Relaxed point defects in NaYW2O8 (C2/m)

Each is one defect in a periodic cell, named by the atoms that it adds and removes. Nearby atoms may have rearranged, and its site needn't be the most stable one. Unless it was free, the lattice is the bulk crystal's, which may come from another functional.

Y in place of one W atom (Na8O64W15Y9, charge -2, atomic moments summing to 0.8 μB), loosely relaxed in r2SCAN:
96
Lattice="0 -10.6551 0 1.2254 0 11.5565 -9.2939 -5.3276 5.7601" pbc="T T T"
O -1.181 -10.717 0.739
O -0.809 -8.528 1.936
O -1.274 -5.243 1.869
O -1.06 -2.476 2.034
Na -4.145 -10.528 2.894
Na -0.198 -10.531 2.875
Y -2.171 -7.256 2.886
W -2.17 -3.585 2.885
O -3.282 -2.477 3.735
O -3.534 -8.522 3.833
O -3.068 -5.243 3.902
O -5.962 -12.002 4.328
O -0.967 -3.96 4.316
O -6.046 -9.335 4.355
O -0.911 -6.583 4.522
O -3.161 -10.715 5.029
O -0.713 -9.277 5.225
O -5.668 -6.74 5.243
O -5.638 -3.982 5.219
O -0.691 -1.375 5.291
W -7.109 -10.67 5.59
W -2.097 -5.365 5.592
Y -4.282 -12.78 5.745
Y -4.369 -8.591 5.799
Y 0.581 -3.276 5.801
W -6.526 -5.343 5.938
W -1.576 -10.648 5.961
O -7.968 -12.066 6.285
O -7.997 -9.308 6.306
O -2.951 -3.921 6.296
O -3.035 -6.674 6.372
O -5.523 -10.664 6.533
O -0.54 -5.237 6.638
O -7.589 -14.662 7.171
O -2.718 -11.957 7.229
O -2.709 -9.317 7.218
O -7.674 -6.675 7.201
O -0.648 -10.63 7.728
O -5.598 -5.359 7.71
O -5.348 -13.144 7.788
O -0.429 -7.794 7.82
O -0.416 -2.807 7.83
O -5.419 -8.227 7.873
Na -3.464 -5.289 8.538
W -6.488 -14.205 8.639
Na -8.582 -10.759 8.72
Na -4.563 -10.637 8.663
W -1.558 -8.869 8.662
W -6.534 -7.099 8.659
W -1.558 -1.745 8.662
Na 0.349 -5.286 8.791
O -7.606 -13.114 9.481
O -7.656 -8.138 9.546
O -2.688 -7.795 9.504
O -2.697 -2.807 9.497
O -2.467 -10.631 9.597
O -7.42 -5.304 9.587
O -0.407 -9.316 10.107
O -5.375 -6.639 10.098
O -5.348 -3.992 10.088
O -0.396 -1.301 10.095
O -2.575 -5.236 10.689
O -7.499 -10.637 10.788
O -5.052 -12.02 11.006
O -5.047 -9.269 11.021
O -0.081 -6.675 10.957
O -0.165 -3.922 11.031
W -6.494 -5.32 11.349
W -1.541 -10.649 11.364
Y -3.736 -7.365 11.523
Y -3.697 -3.276 11.524
Y -8.673 -12.692 11.563
Y 1.167 -2.125 11.58
W -5.915 -10.648 11.735
W -1.019 -5.365 11.735
O -2.425 -12.031 12.035
O -7.362 -14.596 12.061
O -2.403 -9.278 12.099
O -7.358 -6.692 12.078
O -4.91 -5.31 12.297
O -2.204 -6.585 12.804
O -7.034 -11.967 12.986
O -7.061 -9.32 12.996
O -2.149 -3.961 13.01
O -4.752 -13.464 13.538
O -4.989 -10.631 13.496
O -4.805 -7.786 13.603
W -5.876 -12.427 14.426
W -5.921 -8.878 14.445
Na -3.825 -5.427 14.364
Na -7.844 -5.313 14.421
O -6.99 -13.557 15.21
O -7.062 -7.818 15.296
O -6.811 -10.688 15.373
O -6.887 -5.337 16.551
Y -8.039 -13.919 17.284

W in place of one O atom (Na8O63W17Y8, charge +2), loosely relaxed in r2SCAN:
96
Lattice="0 -10.6551 0 1.2254 0 11.5565 -9.2939 -5.3276 5.7601" pbc="T T T"
O -1.191 -10.654 0.757
O -1.082 -5.497 1.906
O -0.979 -2.589 2.063
W 0.207 -7.162 2.501
Na -4.074 -10.515 2.804
W -2.187 -7.139 2.841
Na -0.233 -10.816 2.93
W -2.191 -3.598 2.9
O -3.145 -8.458 3.618
O -3.307 -2.527 3.724
O -2.972 -5.405 3.755
O -0.795 -6.691 4.224
O -6.016 -12.011 4.405
O -5.972 -9.339 4.359
O -1.01 -4.022 4.354
O -3.178 -10.756 5.029
O -5.6 -6.669 5.078
O -0.679 -1.409 5.235
O -0.742 -9.305 5.34
O -5.743 -3.926 5.311
W -7.106 -10.655 5.604
W -2.082 -5.344 5.573
Y -4.255 -8.656 5.677
Y -4.357 -12.736 5.778
W -6.53 -5.414 5.874
W -1.589 -10.727 5.976
Y 0.584 -7.439 5.953
O -2.91 -6.817 6.123
O -7.918 -9.202 6.252
O -3.052 -4.066 6.317
O -8.091 -11.924 6.518
O -5.524 -10.674 6.545
O -0.545 -5.37 6.561
O -2.728 -12.073 7.219
O -2.781 -9.412 7.233
O -7.662 -6.555 7.175
O -8.076 -14.339 7.465
O -0.697 -10.727 7.746
O -5.389 -8.045 7.69
O -5.724 -5.178 7.687
O -5.49 -13.118 7.813
O -0.434 -2.895 7.819
O -0.519 -7.852 7.876
Na -8.49 -9.658 8.403
W -6.449 -7.007 8.645
Na -3.524 -5.089 8.624
W -6.575 -14.199 8.686
Na -4.608 -10.807 8.715
W -1.654 -8.954 8.67
Na 0.414 -5.202 8.725
W -1.572 -1.831 8.674
O -7.57 -8.051 9.535
O -2.766 -7.899 9.539
O -2.706 -2.911 9.514
O -2.505 -10.746 9.621
O -7.41 -5.288 9.618
O -7.693 -13.114 9.701
O -5.279 -6.56 10.028
O -0.482 -9.408 10.106
O -5.403 -3.913 10.126
O -0.416 -1.389 10.112
O -2.512 -5.355 10.727
O -7.51 -10.584 10.8
O -0.046 -6.732 10.874
O -5.044 -12.011 11.05
O -5.084 -9.243 11.056
O -0.073 -3.996 11.053
W -1.57 -10.716 11.378
Y 1.151 -8.682 11.365
W -6.461 -5.294 11.378
Y -3.748 -7.435 11.54
Y 1.19 -2.09 11.54
Y -8.632 -8.569 11.571
Y -3.714 -3.249 11.575
W -5.943 -10.64 11.746
W -0.95 -5.425 11.661
O -2.363 -12.129 12.116
O -2.474 -9.374 12.095
O -7.278 -6.72 12.057
O -7.347 -14.636 12.165
O -4.849 -5.306 12.279
O -2.022 -6.789 12.845
O -7.05 -11.978 13.012
O -7.06 -9.325 13.038
O -2.021 -4.128 13.005
O -5.008 -10.648 13.544
O -4.728 -13.483 13.612
O -4.759 -7.795 13.617
Na -7.855 -5.56 14.324
W -5.875 -12.419 14.442
Na -3.928 -5.418 14.43
W -5.877 -8.882 14.455
O -7.007 -13.516 15.254
O -7.016 -7.807 15.299
O -6.804 -10.673 15.428
O -6.899 -5.315 16.539

W in place of one O atom (Na8O63W17Y8, charge +4, atomic moments summing to 1.8 μB), loosely relaxed in r2SCAN:
96
Lattice="0 -10.6551 0 1.2254 0 11.5565 -9.2939 -5.3276 5.7601" pbc="T T T"
O -1.157 -10.637 0.731
O -1.064 -5.552 1.906
O -0.954 -2.571 2.063
W 0.187 -7.158 2.453
Na -4.071 -10.662 2.801
W -2.418 -7.079 2.94
W -2.156 -3.579 2.893
Na -0.233 -0.293 2.947
O -3.21 -8.479 3.63
O -3.291 -2.521 3.7
O -3.029 -5.407 3.772
O -0.844 -6.774 4.16
O -1.019 -4.076 4.342
O -6.032 -12.022 4.42
O -5.979 -9.353 4.369
O -3.189 -10.754 5.037
O -5.572 -6.722 5.081
O -0.7 -1.431 5.227
O -0.74 -9.322 5.305
O -5.71 -3.97 5.264
W -7.111 -10.64 5.597
W -2.085 -5.335 5.609
Y -4.354 -12.729 5.773
Y -4.299 -8.702 5.755
W -6.489 -5.453 5.856
W -1.586 -10.732 5.974
Y 0.585 -7.456 5.954
O -2.902 -6.836 6.086
O -7.908 -9.195 6.264
O -3.052 -4.077 6.364
O -8.103 -11.898 6.558
O -5.541 -10.678 6.558
O -0.542 -5.395 6.557
O -2.738 -12.08 7.226
O -2.775 -9.421 7.233
O -7.656 -6.544 7.177
O -8.193 -14.248 7.544
O -0.698 -10.733 7.733
O -5.399 -8.049 7.732
O -5.746 -5.146 7.674
O -5.523 -13.147 7.756
O -0.441 -2.904 7.822
O -0.518 -7.852 7.857
Na -8.4 -9.656 8.424
W -6.549 -14.21 8.705
Na -4.599 -10.799 8.748
W -1.641 -8.956 8.661
W -6.465 -6.989 8.653
Na -3.489 -5.095 8.651
Na 0.431 -5.124 8.703
W -1.584 -1.839 8.675
O -7.588 -8.02 9.549
O -2.756 -7.902 9.53
O -2.709 -2.929 9.521
O -7.715 -13.023 9.606
O -2.496 -10.754 9.63
O -7.411 -5.257 9.621
O -5.285 -6.502 10.028
O -0.465 -9.418 10.085
O -5.419 -3.831 10.121
O -0.415 -1.4 10.108
O -7.523 -10.568 10.8
O -2.475 -5.391 10.754
O -0.021 -6.779 10.946
O -5.1 -9.227 11.044
O -0.023 -4.019 10.993
O -5.044 -11.991 11.05
Y 1.192 -8.735 11.293
W -1.557 -10.709 11.37
W -6.463 -5.298 11.391
Y -3.759 -7.449 11.509
Y 1.205 -2.075 11.51
Y -8.631 -8.558 11.591
W -0.898 -5.409 11.647
Y -3.688 -3.202 11.586
W -5.952 -10.624 11.747
O -7.338 -14.609 12.131
O -2.454 -9.359 12.082
O -7.282 -6.699 12.099
O -2.33 -12.116 12.153
O -4.842 -5.271 12.266
O -1.974 -6.852 12.878
O -7.045 -11.977 13.006
O -7.055 -9.317 13.042
O -1.969 -4.164 13.004
O -5.01 -10.637 13.547
O -4.694 -13.459 13.62
O -4.743 -7.781 13.607
Na -7.862 -5.683 14.299
W -5.878 -12.412 14.435
W -5.847 -8.873 14.442
Na -4.087 -5.039 14.482
O -6.986 -13.554 15.214
O -6.997 -7.811 15.293
O -6.811 -10.697 15.444
O -6.858 -5.336 16.521

W in place of one O atom (Na8O63W17Y8, charge +6), loosely relaxed in r2SCAN:
96
Lattice="0 -10.6551 0 1.2254 0 11.5565 -9.2939 -5.3276 5.7601" pbc="T T T"
O -1.04 -5.524 2.01
O -0.929 -2.593 2.082
W 0.152 -7.13 2.414
Na -4.059 -10.709 2.766
W -2.151 -3.584 2.896
Na -0.289 -10.96 2.958
W -2.484 -7.066 3.04
O -3.232 -8.522 3.62
O -3.31 -2.543 3.679
O -3.061 -5.378 3.802
O -0.796 -6.851 4.103
O -5.968 -9.367 4.347
O -1.049 -4.09 4.38
O -6.103 -12.057 4.504
O -3.171 -10.791 5.002
O -5.505 -6.76 5.085
O -5.709 -4.01 5.23
O -0.677 -1.449 5.207
O -0.734 -9.34 5.29
W -7.055 -10.562 5.596
Y -4.277 -8.713 5.735
W -2.099 -5.289 5.653
Y -4.359 -12.727 5.766
W -6.452 -5.5 5.829
W -1.578 -10.754 5.949
Y 0.589 -7.457 5.963
O -2.827 -6.878 5.976
O -7.846 -9.098 6.22
O -5.486 -10.616 6.543
O -3.113 -4.123 6.477
O -0.553 -5.374 6.574
O -8.014 -11.685 6.833
O -2.739 -12.122 7.204
O -2.798 -9.459 7.196
O -7.649 -6.507 7.187
O -8.845 -14.119 7.548
O -5.664 -13.167 7.637
O -0.723 -10.734 7.722
O -5.781 -5.086 7.678
O -5.379 -8.012 7.751
O -0.561 -7.829 7.839
O -0.432 -2.887 7.809
Na -8.372 -9.576 8.349
W -1.665 -8.975 8.603
W -6.467 -6.965 8.649
Na -3.407 -5.142 8.696
Na 0.446 -4.953 8.717
W -1.623 -1.872 8.666
W -6.449 -14.21 8.8
Na -4.618 -10.477 8.771
O -7.729 -12.99 9.484
O -2.828 -7.981 9.485
O -2.67 -3.009 9.55
O -2.53 -10.823 9.625
O -7.574 -7.982 9.569
O -7.39 -5.17 9.592
O -0.523 -9.443 10.035
O -5.296 -6.444 10.042
O -5.273 -3.74 10.084
O -0.432 -1.428 10.092
O -2.356 -5.58 10.73
O -7.543 -10.604 10.799
O -5.128 -9.226 11.021
O 0.027 -4.117 10.994
O -5.038 -11.988 11.087
Y 1.171 -8.888 11.122
W -1.577 -10.739 11.343
O 0.131 -6.902 11.296
W -6.424 -5.308 11.408
Y -3.724 -7.493 11.5
Y 1.186 -2.084 11.491
Y -8.631 -8.554 11.588
Y -3.653 -3.128 11.644
W -5.97 -10.624 11.744
W -0.859 -5.463 11.704
O -7.287 -14.559 12.037
O -2.436 -9.361 12.051
O -7.264 -6.666 12.145
O -2.312 -12.112 12.218
O 0.075 -10.696 12.21
O -4.81 -5.216 12.258
O -7.055 -11.966 13.021
O -7.055 -9.308 13.026
O -1.982 -6.853 12.969
O -1.923 -4.188 12.971
O -5.025 -10.616 13.56
O -4.747 -7.748 13.589
O -4.653 -13.384 13.653
Na -7.908 -5.848 14.267
W -5.831 -8.864 14.407
W -5.901 -12.4 14.453
Na -4.114 -4.93 14.487
O -6.978 -13.633 15.118
O -7.004 -7.853 15.281
O -6.822 -10.732 15.491
O -6.808 -5.419 16.48

W in place of one O atom (Na8O63W17Y8, charge +8), loosely relaxed in r2SCAN:
96
Lattice="0 -10.6551 0 1.2254 0 11.5565 -9.2939 -5.3276 5.7601" pbc="T T T"
O -0.59 -8.484 1.824
O -0.948 -5.659 1.967
O -0.936 -2.5 2.118
Na -4.047 -10.683 2.734
W -2.195 -3.433 2.918
Na -0.288 -10.954 3.016
W -2.556 -6.935 3.121
O -3.426 -8.323 3.655
O -3.354 -2.383 3.671
O -3.194 -5.374 3.836
O -0.843 -6.92 4.022
O -5.992 -9.335 4.38
O -1.133 -4.101 4.353
O -6.092 -12.074 4.458
O -3.199 -10.685 5.024
O -5.507 -6.762 5.063
O -0.739 -1.44 5.177
O -0.723 -9.325 5.265
O -5.67 -3.995 5.316
W -6.991 -10.511 5.47
W -2.101 -5.247 5.71
Y -4.358 -12.667 5.787
Y -4.274 -8.689 5.807
W -6.427 -5.507 5.842
Y 0.599 -7.503 5.941
W -1.582 -10.72 5.952
O -2.829 -6.84 6.01
O -7.975 -9.283 6.302
O -5.535 -10.687 6.561
O -0.534 -5.354 6.564
O -3.084 -4.093 6.566
O -7.978 -12.042 6.679
O -2.72 -12.08 7.197
O -2.787 -9.423 7.229
O -7.592 -6.492 7.207
O -5.452 -13.163 7.747
O -0.706 -10.69 7.696
O -5.639 -5.135 7.704
O -5.394 -8.077 7.791
O -0.536 -7.799 7.818
O -0.425 -2.872 7.808
W -8.987 -12.421 8.118
Na -8.477 -9.498 8.429
W -1.629 -8.939 8.612
W -6.455 -7.005 8.698
Na -3.267 -5.355 8.72
Na 0.425 -5.098 8.71
W -1.61 -1.847 8.661
W -6.179 -14.325 8.819
Na -4.586 -10.46 8.793
O -7.688 -13.173 9.267
O -2.766 -7.91 9.498
O -2.639 -2.98 9.548
O -2.485 -10.785 9.633
O -7.595 -7.984 9.608
O -7.314 -5.179 9.569
O -0.466 -9.427 10.016
O -5.292 -6.525 10.096
O -0.391 -1.404 10.072
O -5.095 -3.875 10.16
O -7.544 -10.719 10.716
O -2.443 -5.477 10.822
O -5.12 -9.286 11.019
O 0.052 -6.795 10.976
O -0.034 -4.037 11.03
O -5.022 -12.044 11.057
Y 1.171 -8.809 11.109
W -1.513 -10.738 11.339
W -6.399 -5.347 11.445
Y -3.707 -7.551 11.524
Y 1.195 -2.085 11.483
Y -8.668 -8.509 11.609
W -5.98 -10.7 11.693
W -0.865 -5.451 11.663
Y -3.546 -3.164 11.663
O -7.237 -14.545 11.982
O -2.354 -9.353 12.069
O -2.247 -12.107 12.225
O 0.157 -10.708 12.175
O -7.315 -6.658 12.178
O -4.823 -5.295 12.337
O -7.048 -11.98 12.986
O -7.079 -9.315 12.97
O -1.894 -6.841 12.982
O -1.874 -4.174 13.051
O -4.636 -13.42 13.62
O -5.038 -10.632 13.553
O -4.761 -7.786 13.58
W -5.891 -8.89 14.334
Na -7.926 -5.809 14.295
W -5.876 -12.431 14.41
Na -4.313 -4.925 14.522
O -6.963 -13.648 15.089
O -6.991 -7.87 15.286
O -6.833 -10.752 15.449
O -6.772 -5.368 16.503

W in place of one O atom (Na8O63W17Y8, charge -2), loosely relaxed in r2SCAN:
96
Lattice="0 -10.6551 0 1.2254 0 11.5565 -9.2939 -5.3276 5.7601" pbc="T T T"
O -1.172 -5.499 2.021
O -1.067 -8.22 2.051
O -1.144 -2.378 2.086
W -2.173 -3.848 2.676
Na -4.062 -10.292 2.766
W -2.192 -7.157 2.927
Na -0.205 -10.069 2.951
O -3.439 -2.662 3.739
O -3.294 -8.258 3.795
O -3.052 -5.408 3.838
W -1.761 -1.713 4.095
O -5.959 -11.969 4.315
O -5.932 -9.299 4.301
O -1.012 -6.684 4.375
O -1.013 -3.955 4.396
O -0.653 -9.228 5.22
O -5.723 -3.937 5.215
O -5.699 -6.672 5.251
O -0.471 -1.479 5.415
W -7.067 -10.618 5.567
W -2.106 -5.313 5.611
Y -4.326 -12.783 5.737
Y -4.378 -8.492 5.805
W -1.662 -10.581 5.867
W -6.606 -5.296 5.938
O -7.909 -11.991 6.317
O -7.95 -9.245 6.281
O -3.007 -6.687 6.32
O -3.042 -3.99 6.352
O -5.444 -10.601 6.468
O -0.541 -5.342 6.587
O -2.792 -9.337 7.126
O -7.699 -14.611 7.19
O -2.726 -11.949 7.159
O -7.703 -6.638 7.209
O -5.649 -5.292 7.708
O -5.398 -13.094 7.804
O -0.701 -10.616 7.773
O -5.434 -8.135 7.809
O -0.443 -7.781 7.803
O -0.428 -2.844 7.811
W -6.501 -14.206 8.625
Na -4.535 -10.653 8.615
W -1.562 -8.924 8.584
Na -3.507 -5.423 8.615
W -1.558 -1.726 8.598
Na -8.413 -10.76 8.675
W -6.576 -7.081 8.67
Na 0.28 -5.596 8.943
O -2.745 -7.879 9.428
O -7.647 -13.155 9.494
O -7.657 -8.196 9.519
O -2.697 -2.788 9.461
O -2.496 -10.645 9.591
O -7.435 -5.342 9.598
O -0.442 -9.271 10.088
O -5.37 -6.658 10.086
O -5.375 -4.008 10.075
O -0.398 -1.289 10.069
O -7.489 -10.669 10.792
O -2.589 -5.35 10.765
O -5.041 -12.031 10.978
O -5.044 -9.273 11.029
O -0.112 -3.862 10.967
O -0.121 -6.621 11.113
W -1.538 -10.645 11.328
W -6.489 -5.36 11.364
Y 1.115 -8.409 11.527
Y -3.63 -7.334 11.492
Y -3.733 -3.282 11.453
Y -8.678 -12.766 11.556
Y -8.625 -8.692 11.618
Y 1.155 -2.022 11.597
W -5.888 -10.665 11.732
W -0.995 -5.115 11.871
O -2.382 -12.049 12.022
O -7.349 -14.628 12.082
O -2.415 -9.273 12.071
O -7.306 -6.743 12.111
O 0.051 -10.62 12.258
O -4.906 -5.345 12.291
O -7.042 -11.975 12.986
O -7.012 -9.339 13.004
O -2.395 -4.081 12.982
O -2.117 -6.683 13.088
O -4.821 -13.526 13.546
O -4.966 -10.673 13.488
O -4.757 -7.812 13.558
W -5.869 -12.415 14.423
W -5.893 -8.848 14.441
Na -7.9 -5.333 14.423
Na -3.947 -5.254 14.437
O -7.035 -13.442 15.295
O -6.996 -7.762 15.295
O -6.781 -10.609 15.379
O -6.936 -5.325 16.534

W in place of one O atom (Na8O63W17Y8, charge -4), loosely relaxed in r2SCAN:
96
Lattice="0 -10.6551 0 1.2254 0 11.5565 -9.2939 -5.3276 5.7601" pbc="T T T"
O -1.141 -10.681 0.716
O -1.046 -8.156 1.944
O -1.22 -5.344 1.96
O -1.04 -2.575 2.012
Na -0.161 -10.051 2.597
Na -3.958 -10.903 2.944
W -2.145 -7.123 2.882
W -2.162 -3.592 2.919
O -3.239 -8.203 3.735
O -3.05 -5.374 3.836
O -3.306 -2.534 3.751
O -1.055 -11.238 4.156
O -0.987 -6.682 4.326
O -5.994 -12.034 4.398
O -5.988 -9.382 4.426
O -1.007 -4.006 4.389
O -3.457 -10.738 5.134
O -5.677 -6.72 5.079
O -5.62 -4.026 5.108
O -0.757 -9.115 5.52
W -7.136 -10.708 5.638
W -2.129 -5.421 5.59
W -6.588 -5.355 5.843
Y -4.429 -12.821 5.945
W -1.761 -10.54 5.91
Y -4.534 -8.518 6.004
O -8.066 -12.084 6.244
O -8.053 -9.331 6.301
O -3.023 -6.765 6.301
O -2.967 -4.035 6.324
O -0.543 -5.458 6.57
O -5.664 -10.746 6.7
O -7.667 -14.686 7.016
O -7.693 -6.645 7.037
O -2.605 -12.062 7.131
O -2.786 -9.351 7.309
O -5.556 -5.405 7.563
O -5.323 -13.428 7.768
O -0.706 -10.638 7.806
O -5.568 -8.173 7.805
O -0.389 -2.892 7.825
O -0.386 -7.789 7.879
Na -3.55 -4.807 8.538
Na -8.375 -10.043 8.552
W -1.502 -1.756 8.63
W -6.573 -14.541 8.72
W -1.521 -8.918 8.667
W -6.66 -6.686 8.746
Na -4.6 -9.966 8.841
Na 0.403 -5.792 8.782
O -7.808 -13.438 9.464
O -2.621 -2.818 9.523
O -7.889 -7.978 9.643
O -2.665 -7.908 9.59
O -2.492 -10.699 9.669
O -0.402 -9.352 10.136
O -5.293 -6.689 10.1
O -5.142 -3.972 10.075
O -0.377 -1.341 10.107
W -8.634 -6.389 10.567
O -2.471 -5.324 10.745
O -7.41 -10.722 10.775
O -0.061 -6.704 10.982
O -4.964 -12.088 11.102
O -4.988 -9.313 11.078
W -6.372 -5.188 11.097
O -0.078 -3.949 11.061
W -1.544 -10.679 11.375
Y -8.576 -12.827 11.495
Y -3.769 -7.309 11.57
Y -3.686 -3.345 11.594
Y -8.629 -8.943 11.706
W -0.927 -5.345 11.747
W -5.83 -10.714 11.781
O -7.226 -14.542 12.062
O -2.359 -12.069 12.145
O -2.381 -9.306 12.12
O -7.482 -6.646 12.1
O -4.723 -5.36 12.311
O -7.004 -11.982 13.006
O -6.938 -9.373 13.016
O -2.062 -6.663 12.985
O -2.074 -4.051 13.025
O -4.9 -10.711 13.544
O -4.705 -13.508 13.632
O -4.705 -7.873 13.649
Na -7.743 -5.346 14.106
W -5.844 -12.44 14.464
W -5.839 -8.929 14.507
Na -3.96 -5.374 14.5
O -7.038 -13.509 15.227
O -7.001 -7.854 15.287
O -6.785 -10.687 15.355
O -6.906 -5.344 16.364
Y -8.033 -13.965 17.228
Y -8.062 -7.368 17.305

W in place of one O atom (Na8O63W17Y8, charge +3, atomic moments summing to 0.9 μB), loosely relaxed in r2SCAN:
96
Lattice="0 -10.6551 0 1.2254 0 11.5565 -9.2939 -5.3276 5.7601" pbc="T T T"
O -1.185 -10.659 0.749
O -1.023 -5.581 1.883
O -0.964 -2.591 2.064
W 0.214 -7.172 2.461
Na -4.075 -10.555 2.803
Na -0.232 -10.901 2.937
W -2.275 -7.123 2.872
W -2.183 -3.581 2.903
O -3.12 -8.489 3.602
O -2.981 -5.417 3.731
O -3.299 -2.505 3.71
O -0.823 -6.735 4.202
O -1.008 -4.051 4.338
O -6.025 -12.01 4.42
O -5.97 -9.34 4.37
O -3.184 -10.746 5.038
O -5.579 -6.677 5.061
O -0.695 -1.422 5.231
O -0.738 -9.316 5.318
O -5.745 -3.928 5.306
W -7.101 -10.636 5.608
W -2.076 -5.351 5.574
Y -4.279 -8.676 5.729
Y -4.356 -12.73 5.779
W -6.507 -5.428 5.868
W -1.586 -10.728 5.978
Y 0.586 -7.444 5.961
O -2.908 -6.831 6.095
O -7.911 -9.196 6.27
O -3.05 -4.075 6.306
O -8.074 -11.91 6.56
O -5.522 -10.66 6.553
O -0.548 -5.385 6.558
O -2.732 -12.077 7.223
O -2.777 -9.413 7.236
O -7.66 -6.55 7.173
O -8.144 -14.325 7.507
O -0.697 -10.729 7.741
O -5.393 -8.043 7.703
O -5.731 -5.167 7.678
O -5.506 -13.112 7.79
O -0.44 -2.905 7.821
O -0.519 -7.851 7.873
Na -8.457 -9.633 8.409
W -6.455 -6.994 8.647
Na -3.52 -5.072 8.626
W -6.582 -14.183 8.679
Na -4.603 -10.818 8.731
W -1.647 -8.955 8.671
Na 0.42 -5.199 8.717
W -1.575 -1.837 8.675
O -7.576 -8.041 9.536
O -2.76 -7.9 9.541
O -2.709 -2.917 9.517
O -2.505 -10.748 9.629
O -7.418 -5.274 9.617
O -7.716 -13.052 9.666
O -5.283 -6.541 10.026
O -0.476 -9.418 10.1
O -5.419 -3.882 10.116
O -0.419 -1.395 10.112
O -2.489 -5.365 10.722
O -7.52 -10.575 10.816
O -0.045 -6.76 10.897
O -0.042 -4.011 11.028
O -5.054 -12.004 11.053
O -5.093 -9.239 11.059
Y 1.159 -8.714 11.348
W -1.574 -10.713 11.376
W -6.467 -5.284 11.371
Y -3.762 -7.44 11.524
Y 1.195 -2.073 11.527
Y -8.629 -8.558 11.581
W -0.929 -5.419 11.645
Y -3.72 -3.233 11.572
W -5.948 -10.634 11.758
O -2.363 -12.122 12.128
O -2.459 -9.36 12.103
O -7.281 -6.704 12.064
O -7.345 -14.618 12.154
O -4.844 -5.291 12.258
O -2.032 -6.769 12.88
O -7.052 -11.972 13.025
O -7.058 -9.313 13.048
O -1.976 -4.138 12.997
O -4.722 -13.479 13.619
O -5.009 -10.643 13.553
O -4.749 -7.781 13.624
Na -7.852 -5.572 14.315
W -5.875 -12.42 14.448
Na -3.991 -5.375 14.425
W -5.868 -8.874 14.454
O -7.002 -13.527 15.253
O -7.003 -7.802 15.305
O -6.805 -10.671 15.448
O -6.886 -5.319 16.542

W in place of one O atom (Na8O63W17Y8, charge +1, atomic moments summing to 1 μB), loosely relaxed in r2SCAN:
96
Lattice="0 -10.6551 0 1.2254 0 11.5565 -9.2939 -5.3276 5.7601" pbc="T T T"
O -1.199 -10.652 0.761
O -1.106 -5.46 1.915
O -0.978 -2.585 2.059
W 0.167 -7.184 2.52
Na -4.066 -10.503 2.811
W -2.181 -7.131 2.833
Na -0.195 -10.738 2.929
W -2.195 -3.593 2.896
O -3.137 -8.46 3.625
O -3.304 -2.513 3.725
O -2.983 -5.372 3.763
O -0.813 -6.666 4.24
O -1 -4.01 4.349
O -6.03 -12.015 4.416
O -5.973 -9.346 4.361
O -3.188 -10.758 5.035
O -5.611 -6.682 5.06
O -0.68 -1.408 5.237
O -0.755 -9.306 5.331
O -5.735 -3.936 5.304
W -7.116 -10.653 5.611
W -2.071 -5.342 5.57
Y -4.246 -8.646 5.668
Y -4.357 -12.75 5.782
Y 0.61 -7.45 5.912
W -6.518 -5.421 5.883
W -1.593 -10.727 5.974
O -2.919 -6.802 6.129
O -7.915 -9.186 6.248
O -3.032 -4.053 6.314
O -8.137 -11.883 6.534
O -5.54 -10.688 6.554
O -0.535 -5.366 6.559
O -2.722 -12.071 7.22
O -2.776 -9.406 7.228
O -7.661 -6.545 7.184
O -8.153 -14.271 7.464
O -0.693 -10.723 7.744
O -5.392 -8.071 7.673
O -5.662 -5.244 7.665
O -5.427 -13.145 7.8
O -0.422 -2.89 7.819
O -0.51 -7.852 7.856
Na -8.493 -9.661 8.395
W -6.544 -14.231 8.64
W -6.427 -7.023 8.649
Na -3.543 -5.055 8.642
Na -4.611 -10.868 8.715
W -1.641 -8.946 8.661
Na 0.404 -5.21 8.722
W -1.563 -1.827 8.673
O -7.564 -8.069 9.526
O -2.745 -7.888 9.538
O -2.697 -2.9 9.517
O -2.503 -10.741 9.615
O -7.37 -5.307 9.6
O -7.781 -13.182 9.666
O -5.258 -6.603 10.026
O -0.475 -9.405 10.1
O -0.41 -1.38 10.113
O -5.387 -3.946 10.209
O -2.52 -5.331 10.724
O -7.505 -10.599 10.799
O -0.062 -6.721 10.87
O -5.04 -12.01 11.044
O -5.081 -9.252 11.063
O -0.078 -3.986 11.059
W -1.573 -10.709 11.372
Y 1.15 -8.672 11.384
W -6.44 -5.266 11.381
Y -3.748 -7.431 11.542
Y -8.618 -8.557 11.559
Y -3.73 -3.264 11.575
Y 1.195 -2.074 11.55
W -5.94 -10.647 11.75
W -0.962 -5.414 11.667
O -7.266 -6.73 12.014
O -2.378 -12.113 12.108
O -2.467 -9.359 12.091
O -7.378 -14.662 12.208
O -4.849 -5.338 12.318
O -2.055 -6.748 12.847
O -7.049 -11.984 13.011
O -7.062 -9.333 13.039
O -2.034 -4.097 13.002
O -5.005 -10.657 13.548
O -4.736 -13.486 13.619
O -4.757 -7.817 13.619
Na -7.841 -5.544 14.308
W -5.882 -12.424 14.448
Na -3.91 -5.487 14.428
W -5.886 -8.889 14.46
O -7.017 -13.516 15.263
O -7.018 -7.802 15.297
O -6.809 -10.67 15.424
O -6.903 -5.316 16.555
